Relaxed point defects in CaIn2As2 (P63/mmc)

Each is one defect in a periodic cell, named by the atoms that it adds and removes. Nearby atoms may have rearranged, and its site needn't be the most stable one. Unless it was free, the lattice is the bulk crystal's, which may come from another functional.

One In vacancy (As28Ca14In27, charge -1), relaxed in r2SCAN:
69
Lattice="8.3483 7.2298 0 -2.0871 10.8448 0 0 0 17.7829" pbc="T T T"
As -0.003 2.41 1.813
As 2.074 6.027 1.804
As 6.258 6.033 1.811
As 0.003 9.649 1.806
As 4.18 9.631 1.8
As 2.081 13.248 1.805
As 6.271 13.253 1.802
In 4.175 4.818 3.047
In 4.188 12.044 3.045
In 6.273 15.665 3.049
In 0.005 4.817 3.065
In 2.097 8.436 3.066
In 6.271 8.434 3.067
In 0.006 12.053 3.064
In 0.02 4.82 5.872
In 4.181 4.821 5.859
In 2.094 8.432 5.886
In 6.259 8.439 5.874
In 0.004 12.033 5.871
In 4.179 12.039 5.856
In 6.277 15.657 5.86
As -0.001 2.409 7.064
As 2.095 6.019 7.081
As 6.27 6.024 7.061
As -0.012 9.636 7.083
As 4.172 9.65 7.085
As 6.258 13.243 7.062
As 2.082 13.256 7.061
Ca 4.174 14.457 8.91
Ca -0.007 0.056 9.014
Ca 2.035 3.595 9.005
Ca -0.007 7.188 8.97
Ca 4.21 7.25 8.973
Ca 6.306 10.816 9.011
Ca 2.044 10.869 8.972
As 4.17 4.799 10.726
As 2.077 8.436 10.721
As 4.188 12.063 10.726
As 6.237 15.68 10.73
As -0.003 4.766 10.777
As 6.302 8.467 10.781
As -0.055 12.085 10.788
In 2.026 6.004 11.869
In 6.225 6.091 11.881
In 4.205 9.614 11.869
In -0.011 9.698 11.872
In 2.036 13.215 11.886
In 6.313 13.242 11.88
In 6.242 5.979 14.678
In 2.125 6.054 14.67
In -0.007 9.587 14.673
In 4.118 9.67 14.668
In 2.115 13.272 14.683
In 6.213 13.28 14.679
In 0.002 2.406 14.806
As 0.005 4.824 15.864
As 6.252 8.437 15.861
As 0.006 12.037 15.885
As 4.171 4.815 15.966
As 2.091 8.435 15.967
As 4.173 12.051 15.965
As 6.257 15.666 15.961
Ca 2.09 3.62 17.776
Ca 4.156 7.212 17.769
Ca 8.335 7.222 17.774
Ca -0.002 7.259 17.766
Ca 2.107 10.836 17.774
Ca 6.255 10.851 17.771
Ca 4.174 14.459 17.774

One In vacancy (As28Ca14In27, charge -3), relaxed in r2SCAN:
69
Lattice="8.3483 7.2298 0 -2.0871 10.8448 0 0 0 17.7829" pbc="T T T"
As -0.005 2.412 1.845
As 2.085 6.026 1.82
As 6.264 6.031 1.817
As -0.007 9.642 1.82
As 4.169 9.647 1.82
As 2.077 13.264 1.819
As 6.254 13.252 1.821
In 0.008 4.829 3.061
In 4.182 4.826 3.053
In 2.092 8.436 3.058
In 6.255 8.436 3.06
In 0.008 12.046 3.06
In 4.17 12.053 3.054
In 6.268 15.663 3.054
In 0.008 4.826 5.872
In 4.184 4.827 5.866
In 2.09 8.435 5.876
In 6.255 8.436 5.872
In 0.006 12.044 5.872
In 4.167 12.054 5.865
In 6.267 15.658 5.867
As -0.006 2.411 7.066
As 2.087 6.021 7.089
As 6.266 6.027 7.089
As -0.014 9.643 7.089
As 4.171 9.651 7.089
As 6.249 13.248 7.087
As 2.078 13.267 7.089
Ca 0.001 0.052 9.031
Ca 2.038 3.587 9.024
Ca -0.004 7.22 8.982
Ca 4.18 7.234 8.983
Ca 2.077 10.847 8.986
Ca 6.31 10.811 9.029
Ca 4.174 14.458 8.958
As 0.001 4.816 10.704
As 6.261 8.435 10.706
As -0.001 12.053 10.709
As 4.171 4.796 10.757
As 2.081 8.431 10.766
As 4.2 12.057 10.755
As 6.242 15.679 10.761
In 2.016 5.982 11.92
In 6.234 6.106 11.926
In 4.231 9.603 11.92
In -0.013 9.715 11.921
In 2.026 13.203 11.928
In 6.333 13.225 11.927
In -0.017 2.402 14.079
In 2.043 6.003 14.726
In 6.235 6.066 14.729
In 4.2 9.613 14.727
In -0.005 9.679 14.727
In 2.059 13.221 14.73
In 6.299 13.246 14.729
As 4.17 4.805 15.949
As 2.085 8.431 15.946
As 4.192 12.049 15.949
As 6.252 15.675 15.946
As 0.001 4.796 15.961
As 6.278 8.444 15.964
As -0.013 12.06 15.961
Ca 0.006 0.036 17.705
Ca 2.053 3.597 17.707
Ca -0.002 7.213 17.726
Ca 4.185 7.238 17.728
Ca 6.293 10.823 17.709
Ca 2.075 10.851 17.727
Ca 4.173 14.459 17.747

One In vacancy (As28Ca14In27, charge -2, atomic moments summing to 0.5 μB), relaxed in r2SCAN:
69
Lattice="8.3483 7.2298 0 -2.0871 10.8448 0 0 0 17.7829" pbc="T T T"
As -0.004 2.41 1.831
As 2.081 6.027 1.807
As 6.26 6.032 1.812
As -0.002 9.641 1.806
As 4.173 9.638 1.804
As 2.078 13.253 1.809
As 6.264 13.252 1.808
In 4.177 4.821 3.049
In 4.18 12.047 3.047
In 0.01 4.824 3.062
In 2.094 8.436 3.06
In 6.261 8.435 3.064
In 0.008 12.044 3.062
In 6.271 15.664 3.05
In 0.013 4.823 5.874
In 4.182 4.824 5.863
In 2.092 8.433 5.883
In 6.256 8.436 5.875
In 0.004 12.038 5.873
In 4.173 12.046 5.861
In 6.271 15.657 5.865
As -0.005 2.409 7.067
As 2.091 6.02 7.088
As 6.267 6.023 7.078
As -0.013 9.639 7.089
As 4.171 9.651 7.09
As 6.253 13.246 7.077
As 2.081 13.261 7.077
Ca 4.174 14.457 8.936
Ca -0.005 0.054 9.027
Ca 2.036 3.591 9.017
Ca -0.006 7.203 8.981
Ca 4.196 7.243 8.983
Ca 6.307 10.815 9.025
Ca 2.06 10.86 8.985
As 0 4.791 10.744
As 4.17 4.798 10.743
As 2.078 8.434 10.747
As 6.281 8.452 10.747
As 4.194 12.061 10.745
As 6.239 15.68 10.748
As -0.029 12.071 10.751
In 2.022 5.994 11.895
In 6.229 6.098 11.904
In 4.216 9.61 11.894
In -0.013 9.707 11.896
In 2.031 13.211 11.908
In 6.323 13.234 11.904
In -0.002 2.403 14.455
In 2.077 6.029 14.698
In 6.237 6.024 14.702
In -0.002 9.639 14.7
In 4.162 9.639 14.697
In 2.089 13.244 14.707
In 6.259 13.266 14.703
As 0 4.796 15.908
As 6.276 8.447 15.908
As -0.011 12.056 15.921
As 4.169 4.811 15.955
As 2.089 8.433 15.954
As 4.185 12.049 15.955
As 6.257 15.673 15.951
Ca -0.003 0.017 17.737
Ca 2.068 3.609 17.74
Ca -0.002 7.228 17.735
Ca 4.175 7.228 17.739
Ca 2.086 10.845 17.743
Ca 6.277 10.835 17.739
Ca 4.174 14.46 17.756

One As vacancy (As27Ca14In28, charge +1), relaxed in r2SCAN:
69
Lattice="8.3483 7.2298 0 -2.0871 10.8448 0 0 0 17.7829" pbc="T T T"
Ca -0.004 7.219 0.005
Ca 4.186 7.219 0.015
Ca 2.086 10.855 0.037
Ca 4.186 14.461 0.017
As 2.019 5.961 1.834
As -0.028 9.699 1.838
As 6.291 13.183 1.839
As 2.027 13.32 1.844
As 6.336 6.086 1.85
As 4.235 9.585 1.86
In -0.009 4.575 3.031
In 6.491 8.563 3.035
In 4.129 12.038 3.043
In -0.25 12.23 2.988
In 4.198 4.896 3.06
In 2.05 8.415 3.065
In 6.303 15.635 3.068
In 0.002 4.768 5.849
In 4.189 4.839 5.844
In -0.042 12.085 5.819
In 4.165 12.051 5.831
In 2.086 8.428 5.851
In 6.32 8.461 5.853
In 6.276 15.649 5.853
As 2.07 6.017 7.049
As 6.273 6.04 7.047
As 4.182 9.631 7.025
As 0.001 9.666 7.035
As 6.26 13.238 7.043
As 2.069 13.26 7.027
As 0.003 2.412 7.149
Ca 2.094 3.616 8.9
Ca -0.004 7.234 8.878
Ca 4.169 7.225 8.882
Ca -2.085 10.839 8.902
Ca 2.089 10.849 8.876
Ca 6.255 10.845 8.897
Ca 4.171 14.466 8.878
As 0.004 4.825 10.721
As 4.177 4.825 10.733
As 2.085 8.438 10.724
As 6.255 8.438 10.719
As 0.004 12.042 10.724
As 4.164 12.05 10.723
As 6.265 15.655 10.729
In -0.007 2.411 11.924
In 2.073 6.03 11.946
In 6.259 6.035 11.93
In -0.005 9.639 11.946
In 4.164 9.639 11.945
In 6.254 13.244 11.932
In 2.073 13.254 11.936
In -0.006 2.409 14.718
In 2.077 6.035 14.746
In 6.28 6.043 14.722
In 0.007 9.636 14.746
In 4.162 9.632 14.748
In 6.252 13.218 14.725
In 2.055 13.263 14.729
As 4.204 4.835 15.939
As 6.263 15.631 15.936
As -0.002 4.794 15.988
As 2.09 8.437 15.989
As 6.283 8.446 15.988
As -0.017 12.058 15.988
As 4.145 12.059 15.952
Ca 2.192 3.669 17.697
Ca 6.156 10.888 17.708
Ca 6.273 17.954 17.702

One As vacancy (As27Ca14In28, charge +3), relaxed in r2SCAN:
69
Lattice="8.3483 7.2298 0 -2.0871 10.8448 0 0 0 17.7829" pbc="T T T"
Ca 4.193 7.225 0.003
Ca 2.083 10.852 0.02
As 2.011 5.946 1.871
As 6.336 6.099 1.867
As 4.226 9.588 1.871
As -0.036 9.7 1.858
As 6.299 13.184 1.856
As 2.045 13.321 1.86
In 4.201 4.891 3.05
In 2.058 8.418 3.047
In 4.149 12.037 3.038
In -0.012 4.609 3.058
In 6.41 8.522 3.08
In -0.104 12.151 3.067
In 6.295 15.636 3.063
In 4.192 4.837 5.846
In 2.091 8.432 5.847
In 4.172 12.049 5.833
In -0.008 4.774 5.893
In 6.31 8.461 5.909
In -0.035 12.085 5.906
In 6.269 15.65 5.857
As 2.072 6.019 7.019
As 6.27 6.036 7.038
As 4.174 9.636 7.024
As -0.001 9.653 7.023
As 6.254 13.243 7.04
As 2.082 13.267 7.021
As -0.001 2.414 7.141
Ca 2.106 3.625 8.918
Ca 0 7.23 8.89
Ca 4.17 7.23 8.891
Ca 2.09 10.844 8.889
Ca 6.243 10.854 8.917
Ca 4.172 14.461 8.9
Ca 6.264 18.054 8.92
As 0.005 4.825 10.704
As 4.175 4.833 10.73
As 2.084 8.436 10.709
As 6.255 8.44 10.704
As 0.001 12.044 10.701
As 4.159 12.051 10.718
As 6.266 15.656 10.729
In -0.006 2.412 11.91
In 2.065 6.036 11.94
In 6.261 6.041 11.918
In 0 9.646 11.936
In 4.16 9.637 11.935
In 6.255 13.238 11.919
In 2.062 13.258 11.923
In -0.012 2.416 14.705
In 2.063 6.045 14.742
In 6.274 6.052 14.714
In 0.01 9.648 14.739
In 4.153 9.628 14.739
In 6.253 13.219 14.715
In 2.039 13.271 14.716
As 4.199 4.846 15.917
As 4.134 12.064 15.924
As 6.266 15.634 15.909
As -0.004 4.787 15.978
As 2.083 8.439 15.985
As 6.285 8.453 15.972
As -0.031 12.067 15.979
Ca 2.21 3.674 17.679
Ca 6.144 10.896 17.686
Ca 6.274 17.94 17.675
Ca 0.002 7.205 17.779
Ca 4.196 14.454 17.774

One As vacancy (As27Ca14In28, charge -1), relaxed in r2SCAN:
69
Lattice="8.3483 7.2298 0 -2.0871 10.8448 0 0 0 17.7829" pbc="T T T"
Ca 2.184 3.6 0.006
Ca -2.02 10.781 0.024
Ca 6.137 10.896 0.041
Ca 0.001 7.21 0.067
Ca 4.157 7.211 0.073
Ca 2.071 10.869 0.078
Ca 4.201 14.517 0.052
As 2.142 13.345 1.835
As 1.946 5.842 1.904
As 6.33 6.255 1.911
As 0.022 9.629 1.861
As 4.092 9.588 1.861
As 6.233 13.271 1.864
In -0.352 12.319 2.689
In -0.247 4.324 2.968
In 4.212 4.901 3.049
In 6.492 8.902 2.983
In 4.122 12.049 3.031
In 2.009 8.319 3.07
In 6.268 15.707 3.054
In -0.006 12.069 5.604
In 0.012 4.748 5.777
In 4.209 4.813 5.842
In 6.325 8.462 5.79
In 4.174 12.04 5.826
In 6.291 15.655 5.844
In 2.095 8.41 5.853
As 0.015 9.67 7.035
As 2.074 13.236 7.034
As 6.273 13.234 7.043
As 0.04 2.383 7.113
As 2.08 5.99 7.052
As 6.28 6.044 7.055
As 4.185 9.625 7.05
Ca 0.006 7.231 8.844
Ca 4.173 14.449 8.845
Ca 2.099 3.596 8.863
Ca 4.178 7.221 8.857
Ca -2.066 10.839 8.864
Ca 2.09 10.846 8.854
Ca 6.282 10.83 8.851
As 0.011 4.816 10.719
As 4.185 4.821 10.733
As 2.099 8.424 10.727
As 6.265 8.43 10.715
As 0.011 12.041 10.73
As 4.187 12.039 10.727
As 6.268 15.648 10.726
In -0.004 2.407 11.933
In 6.267 6.03 11.944
In 0.002 9.631 11.941
In 6.268 13.24 11.95
In 2.092 13.25 11.938
In 2.079 6.017 11.957
In 4.178 9.631 11.957
In -0.01 2.409 14.738
In 0.019 9.635 14.743
In 2.077 13.265 14.738
In 2.069 6.026 14.769
In 6.281 6.049 14.753
In 4.181 9.63 14.771
In 6.264 13.23 14.76
As -0.003 4.78 16.028
As 4.195 4.834 15.964
As 2.094 8.433 15.998
As 6.291 8.449 16.031
As 0.001 12.052 15.97
As 4.157 12.06 15.975
As 6.285 15.66 15.962

One As vacancy (As27Ca14In28, charge -3), relaxed in r2SCAN:
69
Lattice="8.3483 7.2298 0 -2.0871 10.8448 0 0 0 17.7829" pbc="T T T"
Ca 2.142 3.65 0.143
Ca 0.008 7.207 0.124
Ca 4.193 7.253 0.115
Ca 2.052 10.842 0.124
Ca 4.171 14.456 0.125
Ca 6.217 10.876 0.163
Ca 6.259 18.005 0.154
As 6.226 6.012 1.868
As 2.123 6.052 1.858
As 0.011 9.589 1.858
As 4.138 9.657 1.85
As 2.083 13.216 1.855
As 6.273 13.277 1.878
In 1.614 1.48 2.735
In 0.039 4.284 2.749
In 6.723 8.715 2.713
In 4.177 4.786 3.037
In 4.184 12.056 3.027
In 6.255 15.673 3.035
In 2.096 8.431 3.057
In 0.011 4.795 5.627
In 6.311 8.476 5.612
In -0.039 12.078 5.626
In 4.182 4.819 5.838
In 2.096 8.436 5.847
In 4.172 12.055 5.829
In 6.266 15.668 5.833
As 6.257 6.064 7.045
As -0.003 2.419 7.076
As 2.07 6.016 7.063
As 4.191 9.635 7.054
As -0.001 9.666 7.056
As 2.062 13.239 7.057
As 6.274 13.249 7.052
Ca -0.004 0.024 8.817
Ca 2.069 3.61 8.824
Ca -0.006 7.232 8.837
Ca 4.176 7.237 8.838
Ca 2.086 10.847 8.844
Ca 6.275 10.842 8.819
Ca 4.167 14.47 8.821
As -0.001 4.822 10.724
As 4.174 4.82 10.731
As 2.085 8.433 10.738
As 6.26 8.436 10.72
As 0.002 12.05 10.719
As 4.179 12.051 10.728
As 6.258 15.665 10.727
In -0.008 2.411 11.947
In 2.074 6.02 11.967
In 6.253 6.033 11.964
In -0.014 9.649 11.962
In 4.173 9.642 11.965
In 2.078 13.252 11.964
In 6.257 13.255 11.966
In -0.007 2.41 14.761
In 2.067 6.016 14.784
In 6.264 6.035 14.788
In 4.178 9.63 14.786
In -0.007 9.651 14.781
In 2.069 13.25 14.788
In 6.251 13.24 14.79
As -0.002 4.787 16.025
As 4.176 4.821 15.989
As 2.085 8.431 15.987
As 6.293 8.448 16.027
As 4.167 12.036 15.998
As -0.027 12.062 16.025
As 6.269 15.658 15.992

One As vacancy (As27Ca14In28, charge +2, atomic moments summing to 0.5 μB), relaxed in r2SCAN:
69
Lattice="8.3483 7.2298 0 -2.0871 10.8448 0 0 0 17.7829" pbc="T T T"
Ca -0.003 7.214 0
Ca 4.191 7.222 0.007
Ca 2.083 10.854 0.031
Ca 4.188 14.455 0.004
As 2.018 5.96 1.848
As -0.032 9.701 1.848
As 6.294 13.18 1.847
As 6.337 6.085 1.857
As 4.236 9.585 1.865
As 2.031 13.319 1.855
In 4.135 12.036 3.041
In -0.222 12.213 3.004
In -0.001 4.614 3.055
In 4.199 4.892 3.055
In 2.055 8.423 3.058
In 6.448 8.526 3.067
In 6.304 15.632 3.065
In 4.191 4.838 5.846
In -0.037 12.082 5.845
In 4.17 12.05 5.833
In -0.001 4.772 5.88
In 2.089 8.429 5.851
In 6.315 8.461 5.89
In 6.274 15.649 5.855
As 2.074 6.018 7.037
As 6.273 6.036 7.043
As 4.178 9.634 7.026
As 0 9.662 7.026
As 6.257 13.241 7.043
As 2.073 13.261 7.019
As 0.006 2.411 7.144
Ca 2.102 3.619 8.908
Ca -0.001 7.232 8.884
Ca 4.171 7.227 8.888
Ca -2.082 10.831 8.91
Ca 2.09 10.846 8.881
Ca 6.251 10.849 8.905
Ca 4.172 14.462 8.888
As 0.006 4.824 10.712
As 4.177 4.828 10.73
As 2.086 8.436 10.715
As 6.257 8.439 10.711
As 0.003 12.042 10.712
As 4.162 12.049 10.719
As 6.267 15.655 10.728
In -0.005 2.411 11.918
In 2.071 6.032 11.943
In 6.261 6.037 11.925
In -0.001 9.642 11.941
In 4.162 9.638 11.941
In 6.254 13.241 11.926
In 2.069 13.255 11.93
In -0.009 2.414 14.714
In 2.071 6.041 14.746
In 6.278 6.046 14.719
In 0.007 9.642 14.744
In 4.157 9.631 14.745
In 6.25 13.218 14.722
In 2.047 13.268 14.724
As 4.203 4.841 15.929
As 4.138 12.061 15.94
As 6.263 15.63 15.925
As -0.003 4.793 15.984
As 2.086 8.439 15.988
As 6.284 8.449 15.98
As -0.023 12.062 15.983
Ca 2.202 3.672 17.687
Ca 6.15 10.892 17.692
Ca 6.276 17.946 17.688

One As vacancy (As27Ca14In28, charge -2, atomic moments summing to 0.5 μB), relaxed in r2SCAN:
69
Lattice="8.3483 7.2298 0 -2.0871 10.8448 0 0 0 17.7829" pbc="T T T"
Ca 2.158 3.622 0.086
Ca 0.003 7.21 0.1
Ca 4.167 7.225 0.102
Ca -2.062 10.786 0.104
Ca 2.063 10.852 0.106
Ca 6.172 10.884 0.102
Ca 4.185 14.486 0.095
As 2.045 5.957 1.879
As 6.275 6.11 1.883
As 0.016 9.609 1.867
As 4.122 9.62 1.855
As 2.112 13.271 1.85
As 6.256 13.27 1.873
In 1.677 1.473 2.718
In -0.088 4.304 2.847
In 6.639 8.799 2.819
In 4.2 4.835 3.043
In 4.16 12.043 3.031
In 6.266 15.681 3.047
In 2.063 8.381 3.062
In -0.021 12.074 5.617
In 0.011 4.768 5.696
In 6.322 8.475 5.681
In 4.194 4.818 5.839
In 2.096 8.426 5.848
In 4.172 12.05 5.828
In 6.277 15.663 5.839
As 6.267 6.061 7.043
As 4.192 9.63 7.045
As 0.007 9.669 7.045
As 2.069 13.239 7.046
As 6.277 13.241 7.043
As 0.017 2.402 7.089
As 2.072 6.005 7.053
Ca 0.006 0.013 8.837
Ca 2.081 3.606 8.84
Ca -0.001 7.234 8.842
Ca 4.176 7.232 8.844
Ca 2.089 10.848 8.848
Ca 6.278 10.837 8.832
Ca 4.171 14.465 8.828
As 0.003 4.82 10.722
As 4.178 4.823 10.729
As 2.091 8.431 10.733
As 6.261 8.435 10.718
As 0.005 12.048 10.72
As 4.182 12.049 10.726
As 6.261 15.66 10.727
In -0.007 2.41 11.941
In 2.081 13.253 11.95
In 2.075 6.02 11.96
In 6.258 6.034 11.955
In -0.009 9.645 11.952
In 4.174 9.64 11.96
In 6.261 13.251 11.959
In -0.012 2.407 14.753
In 2.067 6.019 14.778
In 6.269 6.038 14.774
In 0.003 9.642 14.766
In 4.177 9.63 14.779
In 6.256 13.238 14.779
In 2.068 13.256 14.765
As -0.004 4.783 16.031
As 4.181 4.825 15.982
As 2.088 8.431 15.994
As 6.287 8.446 16.033
As 4.16 12.048 15.989
As -0.017 12.057 16.006
As 6.275 15.662 15.986

One interstitial Ca atom (As28Ca15In28, charge +2), relaxed in r2SCAN:
71
Lattice="8.3483 7.2298 0 -2.0871 10.8448 0 0 0 17.7829" pbc="T T T"
As 4.06 9.684 1.708
As 6.272 13.139 1.713
As 2.184 13.325 1.705
As 2.089 6.025 1.766
As 0.005 2.348 1.935
As 6.31 6.069 1.924
As -0.055 9.667 1.932
In 0.046 4.815 3.021
In 4.173 4.853 3.019
In 2.072 8.404 3.021
In 6.021 8.584 2.98
In 4.179 12.046 3.01
In 0.261 12.183 2.982
In 6.262 15.385 2.983
Ca 0.001 0.009 4.4
In 0.041 4.818 5.807
In 4.17 4.857 5.808
In 2.07 8.408 5.806
In 4.175 12.05 5.814
In 6.025 8.584 5.851
In 0.251 12.183 5.852
In 6.257 15.394 5.852
As 0.003 2.351 6.898
As 6.306 6.073 6.909
As -0.059 9.669 6.901
As 2.085 6.029 7.061
As 4.059 9.687 7.118
As 6.267 13.142 7.114
As 2.181 13.327 7.121
Ca 2.07 3.627 8.887
Ca 0.015 7.24 8.889
Ca 4.171 7.211 8.891
Ca 8.347 7.232 8.873
Ca 6.266 10.795 8.932
Ca 2.038 10.866 8.94
Ca 4.214 14.493 8.936
As -0.003 4.82 10.684
As 4.175 4.82 10.689
As 2.085 8.437 10.69
As 6.257 8.417 10.69
As -0.019 12.063 10.692
As 4.174 12.052 10.691
As 6.278 15.675 10.692
In -0.025 2.415 11.913
In 2.076 6.024 11.911
In 6.256 6.016 11.912
In 4.165 9.643 11.91
In -0.001 9.652 11.913
In 2.078 13.255 11.909
In 6.253 13.256 11.91
In -0.02 2.413 14.696
In 2.081 6.023 14.699
In 6.259 6.013 14.697
In 0.003 9.65 14.696
In 4.167 9.638 14.699
In 2.081 13.253 14.699
In 6.258 13.253 14.7
As 0.001 4.817 15.927
As 4.178 4.817 15.922
As 2.087 8.434 15.922
As 6.261 8.415 15.921
As 4.177 12.048 15.918
As -0.016 12.06 15.92
As 6.281 15.673 15.918
Ca 2.076 3.624 17.722
Ca 0.019 7.237 17.721
Ca 4.174 7.208 17.719
Ca -2.083 10.844 17.739
Ca 6.27 10.793 17.677
Ca 2.042 10.863 17.669
Ca 4.218 14.488 17.673

One interstitial In atom (As28Ca14In29, charge +3), relaxed in r2SCAN:
71
Lattice="8.3483 7.2298 0 -2.0871 10.8448 0 0 0 17.7829" pbc="T T T"
As 0.007 2.425 1.834
As 2.09 6.016 1.813
As 6.253 6.029 1.837
As 0.012 9.636 1.844
As 4.104 9.658 1.812
As 6.265 13.194 1.813
As 2.147 13.284 1.811
In 6.167 8.502 2.925
In 0.116 12.11 2.937
In 6.266 15.544 2.931
In 0.042 4.826 3.049
In 4.167 4.839 3.046
In 4.186 12.04 3.048
In 2.081 8.394 3.052
In 0.001 0.005 4.447
In 0.041 4.826 5.841
In 4.167 4.839 5.844
In 2.08 8.393 5.839
In 4.185 12.04 5.84
In 6.164 8.502 5.965
In 0.116 12.11 5.953
In 6.266 15.543 5.959
As 0.011 9.636 7.046
As 0.006 2.425 7.055
As 2.089 6.016 7.077
As 6.252 6.029 7.052
As 4.102 9.659 7.077
As 6.264 13.193 7.077
As 2.146 13.284 7.078
Ca 0.025 7.221 8.947
Ca -2.08 10.845 8.94
Ca 2.088 3.635 8.951
Ca 4.155 7.214 8.952
Ca 6.258 10.818 8.973
Ca 2.07 10.855 8.986
Ca 4.192 14.475 8.98
As -0.009 4.823 10.721
As 4.172 4.821 10.734
As 2.083 8.441 10.731
As 6.257 8.428 10.72
As -0.01 12.063 10.723
As 4.173 12.056 10.721
As 6.272 15.67 10.719
In -0.023 2.418 11.947
In 2.068 6.031 11.947
In 6.259 6.023 11.946
In 4.165 9.643 11.946
In -0.011 9.657 11.948
In 2.072 13.258 11.947
In 6.251 13.264 11.946
In -0.021 2.418 14.727
In 2.07 6.032 14.726
In 6.259 6.023 14.727
In 4.166 9.643 14.726
In -0.009 9.658 14.726
In 2.072 13.259 14.726
In 6.252 13.264 14.727
As 4.173 4.821 15.939
As 2.084 8.441 15.941
As -0.008 4.824 15.951
As 6.258 8.429 15.953
As -0.009 12.064 15.95
As 4.174 12.056 15.951
As 6.273 15.671 15.953
Ca 2.089 3.636 17.721
Ca 0.026 7.222 17.725
Ca 4.156 7.214 17.719
Ca -2.079 10.845 17.732
Ca 6.259 10.819 17.7
Ca 2.071 10.855 17.686
Ca 4.193 14.475 17.692

One interstitial In atom (As28Ca14In29, charge -1), relaxed in r2SCAN:
71
Lattice="8.3483 7.2298 0 -2.0871 10.8448 0 0 0 17.7829" pbc="T T T"
Ca 4.139 7.175 0.007
Ca 6.238 10.78 0.022
Ca 4.144 14.388 0.025
Ca 6.225 18.015 0.009
As 1.959 6.031 1.737
As 2.04 13.092 1.737
As -0.019 2.349 1.812
As 6.223 5.962 1.8
As -0.036 9.576 1.782
As 4.14 9.575 1.811
As 6.227 13.182 1.845
In 3.989 4.682 2.893
In -0.037 11.95 3.037
In -0.019 4.751 3.054
In 2.078 8.399 3.087
In 6.205 8.358 3.053
In 4.15 11.998 3.086
In 6.223 15.6 3.054
In 4.028 6.506 5.122
In 3.521 14.628 5.069
In 6.384 8.456 5.847
In 6.374 15.659 5.848
In 0.065 4.809 5.859
In 1.932 8.563 5.917
In 4.23 11.778 5.897
In 0.044 12.065 5.855
As 6.267 5.98 7.006
As 6.273 13.19 7.048
As 0.057 2.419 7.128
As 2.056 6.074 7.085
As 2.145 13.171 7.066
As 4.199 9.486 7.18
As -0.069 9.715 7.22
Ca 2.161 3.618 8.81
Ca 4.171 14.416 8.845
Ca 4.165 7.119 8.903
Ca -0.015 7.208 8.883
Ca 8.295 7.235 8.934
Ca 2.122 10.828 8.903
Ca 6.276 10.821 8.905
As 0.016 4.781 10.705
As 4.18 4.762 10.735
As 2.081 8.39 10.725
As 6.238 8.397 10.734
As 0.006 12.031 10.711
As 4.181 12.023 10.732
As 6.237 15.626 10.717
In -0.006 2.377 11.925
In 2.08 5.982 11.938
In -0.02 9.609 11.911
In 4.144 9.612 11.94
In 6.27 13.218 11.931
In 6.245 5.984 11.953
In 2.076 13.21 11.96
In -0.039 2.346 14.719
In 2.053 5.95 14.729
In 6.211 5.972 14.745
In -0.044 9.582 14.708
In 4.141 9.586 14.729
In 6.228 13.191 14.722
In 2.056 13.191 14.755
As -0.033 4.751 15.944
As 2.054 8.364 15.922
As -0.035 11.982 15.943
As 6.221 15.606 15.936
As 4.144 4.757 15.97
As 6.232 8.382 15.952
As 4.161 11.99 15.959
Ca -0.075 7.19 17.74
Ca 2.052 10.737 17.748
Ca 2.036 3.545 17.773

One interstitial In atom (As28Ca14In29, charge -3), relaxed in r2SCAN:
71
Lattice="8.3483 7.2298 0 -2.0871 10.8448 0 0 0 17.7829" pbc="T T T"
Ca 1.956 3.651 0.009
Ca 2.017 10.851 0.05
Ca 6.176 10.866 0.027
Ca 4.065 14.498 0.011
Ca 4.092 7.232 0.079
Ca 8.262 7.239 0.057
As 1.916 13.304 1.699
As 6.166 13.316 1.68
As -0.11 2.441 1.8
As 1.97 6.023 1.834
As 6.172 6.02 1.827
As -0.077 9.573 1.754
As 4.105 9.653 1.82
In 3.99 12.19 3.042
In 6.182 15.644 3.042
In -0.221 4.831 3.101
In 4.009 4.791 3.091
In 2.029 8.472 3.097
In 6.203 8.463 3.067
In -0.086 11.927 3.084
In 2.062 11.22 5.184
In 5.645 11.41 5.194
In 1.931 2.821 5.305
In 4.364 4.803 5.886
In 0.242 5.169 5.883
In 2.106 8.173 5.902
In 6.366 8.376 5.872
In 6.38 15.691 5.865
As 0.111 9.634 7.03
As 4.177 9.651 6.965
As 2.06 13.241 7.077
As 6.312 13.317 7.114
As -0.069 2.499 7.166
As 6.386 6.017 7.162
As 2.352 5.958 7.366
Ca 0.077 7.254 8.837
Ca -1.946 10.871 8.791
Ca 2.113 10.854 8.809
Ca 6.238 10.908 8.843
Ca 4.177 14.426 8.814
Ca 2.096 3.52 8.908
Ca 4.315 7.325 8.918
As 0.012 4.828 10.731
As 4.208 4.814 10.718
As 2.131 8.462 10.73
As 6.323 8.464 10.73
As 4.176 12.053 10.731
As 6.286 15.67 10.692
As 0.037 12.03 10.765
In 2.107 6.036 11.905
In 6.288 6.03 11.916
In 0.007 9.616 11.947
In 4.207 9.649 11.949
In 6.265 13.272 11.923
In 0.033 2.431 11.95
In 2.108 13.27 11.967
In -0.064 2.409 14.738
In 2.026 6.045 14.702
In 6.195 6.041 14.712
In -0.064 9.643 14.739
In 4.123 9.655 14.74
In 6.176 13.278 14.721
In 2.011 13.267 14.759
As -0.068 4.836 15.917
As 4.107 4.849 15.942
As 2.047 8.446 15.949
As 6.196 15.683 15.949
As 6.205 8.434 15.958
As -0.064 12.044 15.963
As 4.11 12.06 15.958
Ca -0.055 7.223 17.764
